Relaxed structures from a DFT study of the reaction O-H* + SiH2(NEt2)2 → O-SiH2(NEt2)* + HNEt2 (first ligand exchange) on α-cristobalite SiO2(101) with 4.9 single silanols per nm²

They can include metastable forms and reference structures, such as a clean host or a free molecule. Learned potentials proposed many of the starting structures, and made any amorphous part.

A slab (C4H27NO64Si33), relaxed in r2SCAN+rVV10 with the first 40 atoms held:
129
Lattice="12.8567 0 0 -2.0524 12.6918 0 0 0 27.5" pbc="T T F"
H 7.08 2.814 6
H 3.353 5.987 6
H -0.375 9.16 6
H 8.755 12.333 6
H 1.73 0.184 6.474
H 10.859 3.357 6.474
H 7.132 6.53 6.474
H 3.405 9.703 6.474
O 5.86 1.102 7.332
O 2.133 4.275 7.332
O 11.262 7.448 7.332
O 7.535 10.621 7.332
Si 6.589 2.542 7.355
Si 2.862 5.715 7.355
Si -0.866 8.888 7.355
Si 8.264 12.061 7.355
Si 2.254 0.294 7.843
O 9.266 0.518 7.774
Si 11.383 3.467 7.843
O 5.539 3.691 7.774
Si 7.656 6.64 7.843
O 1.812 6.864 7.774
Si 3.929 9.813 7.843
O 10.942 10.037 7.774
O 0 2.816 7.898
O 9.129 5.989 7.898
O 5.402 9.162 7.898
O 1.675 12.335 7.898
Si 5.232 0.017 8.345
O 2.383 1.84 8.29
Si 1.505 3.19 8.345
O 11.512 5.013 8.29
Si 10.634 6.363 8.345
O 7.785 8.186 8.29
Si 6.907 9.536 8.345
O 4.058 11.358 8.29
O 7.806 2.577 8.414
O 4.078 5.75 8.414
O 0.351 8.923 8.414
O 9.48 12.096 8.414
Si 9.107 1.721 8.85
O 10.408 2.677 8.863
Si 5.376 4.889 8.854
O 6.678 5.846 8.865
Si 1.652 8.069 8.86
O 2.956 9.019 8.863
Si 10.776 11.238 8.851
O -0.775 12.189 8.865
O 5.281 0.654 9.822
O 1.532 3.826 9.827
O 10.662 7.004 9.824
O 6.903 10.165 9.832
O 5.18 4.286 10.341
O 10.533 10.67 10.342
O 8.929 1.151 10.351
O 1.468 7.542 10.379
Si 4.592 0.382 11.249
O 0.077 2.153 11.235
O 9.172 5.351 11.217
O 1.767 11.652 11.189
Si 0.868 3.567 11.269
Si 9.979 6.756 11.258
O 5.482 8.518 11.309
Si 6.262 9.937 11.293
O 3.556 1.583 11.556
O -0.144 4.778 11.612
O 8.971 7.968 11.597
O 5.255 11.151 11.639
Si 9.401 1.381 11.882
Si 5.644 4.489 11.879
Si 1.92 7.737 11.926
Si 11.051 10.858 11.864
O -0.331 10.232 12.011
O 7.127 3.902 12.128
O 10.864 0.759 12.15
O 9.527 2.949 12.249
O 5.74 6.057 12.236
O 3.387 7.121 12.181
O -1.677 12.419 12.262
O 5.734 0.413 12.396
Si 12.417 1.115 12.375
O 2.025 3.563 12.401
Si 8.667 4.31 12.358
O 11.132 6.748 12.393
Si 4.947 7.45 12.413
O 2.017 9.29 12.377
O 7.447 9.97 12.392
Si 1.182 10.68 12.358
Si 3.342 2.676 12.732
O 8.332 0.627 12.828
O 4.608 3.682 12.828
Si -0.392 5.904 12.751
O 0.861 6.921 12.844
Si 8.75 9.086 12.751
O 10.032 10.068 12.844
Si 5.033 12.293 12.763
O 1.275 11.507 13.744
O -0.199 1.802 13.837
O 8.883 5.008 13.819
O 5.176 8.035 13.908
H 3.202 0.925 14.092
O 3.032 1.881 14.122
H 0.712 1.764 14.161
H 9.786 4.967 14.163
O -0.722 5.182 14.175
H 6.088 8.204 14.182
O 8.4 8.354 14.164
O 4.848 11.59 14.201
H -0.386 4.287 14.299
H 8.699 7.444 14.274
H 1.891 11.234 14.507
H 0.949 9.067 14.956
H 3.503 9.165 15.065
H 1.722 7.655 15.665
Si 4.28 11.754 15.718
C 1.538 8.721 15.806
C 2.869 9.447 15.907
N 2.749 10.928 15.881
H 6.071 0.486 16.038
H 0.809 11.118 16.647
H 5.302 11.162 16.613
H 0.932 8.834 16.707
H 1.778 12.575 16.708
H 3.394 9.123 16.815
C 1.811 11.494 16.873
C 2.166 11.204 18.324
H 2.171 10.134 18.532
H 3.151 11.602 18.578
H 1.435 11.668 18.989

A slab (C4H27NO64Si33), relaxed in r2SCAN+rVV10 with the first 40 atoms held:
129
Lattice="12.8567 0 0 -2.0524 12.6918 0 0 0 27.5" pbc="T T F"
H 7.08 2.814 6
H 3.353 5.987 6
H -0.375 9.16 6
H 8.755 12.333 6
H 1.73 0.184 6.474
H 10.859 3.357 6.474
H 7.132 6.53 6.474
H 3.405 9.703 6.474
O 5.86 1.102 7.332
O 2.133 4.275 7.332
O 11.262 7.448 7.332
O 7.535 10.621 7.332
Si 6.589 2.542 7.355
Si 2.862 5.715 7.355
Si -0.866 8.888 7.355
Si 8.264 12.061 7.355
Si 2.254 0.295 7.843
O 9.267 0.518 7.773
Si 11.383 3.467 7.843
O 5.539 3.691 7.773
Si 7.656 6.64 7.843
O 1.812 6.864 7.773
Si 3.929 9.813 7.843
O 10.941 10.037 7.773
O 0 2.816 7.898
O 9.129 5.989 7.898
O 5.402 9.162 7.898
O 1.675 12.335 7.898
Si 5.232 0.017 8.345
O 2.383 1.84 8.29
Si 1.505 3.19 8.345
O 11.512 5.013 8.29
Si 10.634 6.363 8.345
O 7.785 8.186 8.29
Si 6.907 9.536 8.345
O 4.058 11.358 8.29
O 7.806 2.577 8.414
O 4.078 5.75 8.414
O 0.351 8.923 8.414
O 9.481 12.096 8.414
Si 9.107 1.72 8.847
Si 10.778 11.239 8.848
O 10.407 2.678 8.863
Si 5.376 4.891 8.856
O 6.68 5.845 8.865
Si 1.649 8.067 8.855
O 2.955 9.017 8.865
O -0.772 12.19 8.864
O 5.279 0.639 9.832
O 1.546 3.832 9.822
O 10.64 6.993 9.831
O 6.928 10.156 9.834
O 8.934 1.128 10.337
O 10.555 10.672 10.34
O 5.167 4.323 10.356
O 1.433 7.527 10.364
O 0.115 2.131 11.208
O 1.817 11.607 11.225
Si 4.63 0.345 11.274
Si 0.89 3.552 11.263
O 9.218 5.336 11.287
Si 10.005 6.752 11.294
O 5.523 8.461 11.28
Si 6.302 9.882 11.291
O 3.583 1.526 11.617
O -0.136 4.742 11.62
O 9.001 7.959 11.662
O 5.257 11.063 11.653
Si 9.431 1.339 11.862
Si 5.662 4.476 11.892
Si 1.94 7.668 11.896
Si 11.089 10.859 11.855
O 3.416 7.045 12.045
O -0.298 10.21 11.996
O 10.904 0.726 12.105
O 7.141 3.861 12.072
O 9.533 2.902 12.244
O 5.76 6.025 12.338
Si 1.221 10.599 12.348
O -1.614 12.42 12.253
O 5.784 0.359 12.408
Si 12.45 1.1 12.352
O 2.056 3.544 12.385
Si 8.672 4.264 12.377
O 11.193 6.749 12.39
Si 4.95 7.417 12.386
O 2.06 9.218 12.372
O 7.463 9.917 12.41
O 8.386 0.543 12.8
Si 3.361 2.661 12.751
O 4.64 3.646 12.838
Si -0.364 5.868 12.765
O 0.917 6.854 12.847
Si 8.805 9.096 12.808
O 10.069 10.102 12.843
Si 5.079 12.221 12.766
O -0.197 1.801 13.811
O 1.309 11.379 13.783
O 8.779 4.87 13.878
O 5.178 8.028 13.877
H 5.017 8.966 14.024
H 3.256 0.991 14.227
H 0.702 1.765 14.165
O 3.027 1.928 14.17
O -0.696 5.149 14.184
H 9.653 5.118 14.202
O 4.898 11.515 14.211
H -0.445 4.223 14.278
O 8.671 8.469 14.29
H 1.95 11.084 14.435
H 7.269 2.393 14.475
H 7.89 7.941 14.475
H 5.712 1.748 14.943
H 9.91 0.801 15.032
H 9.464 2.507 15.174
C 6.67 2.095 15.344
C 9.706 1.605 15.741
H 5.859 4.054 15.662
Si 4.659 12.096 15.753
H 3.176 12.08 15.906
N 7.295 0.964 16.038
C 6.422 3.308 16.226
H 10.621 1.802 16.302
H 7.355 3.777 16.541
C 8.579 1.222 16.692
H 5.32 11.143 16.668
H 5.848 3.035 17.113
H 8.856 0.32 17.243
H 8.443 2.008 17.442
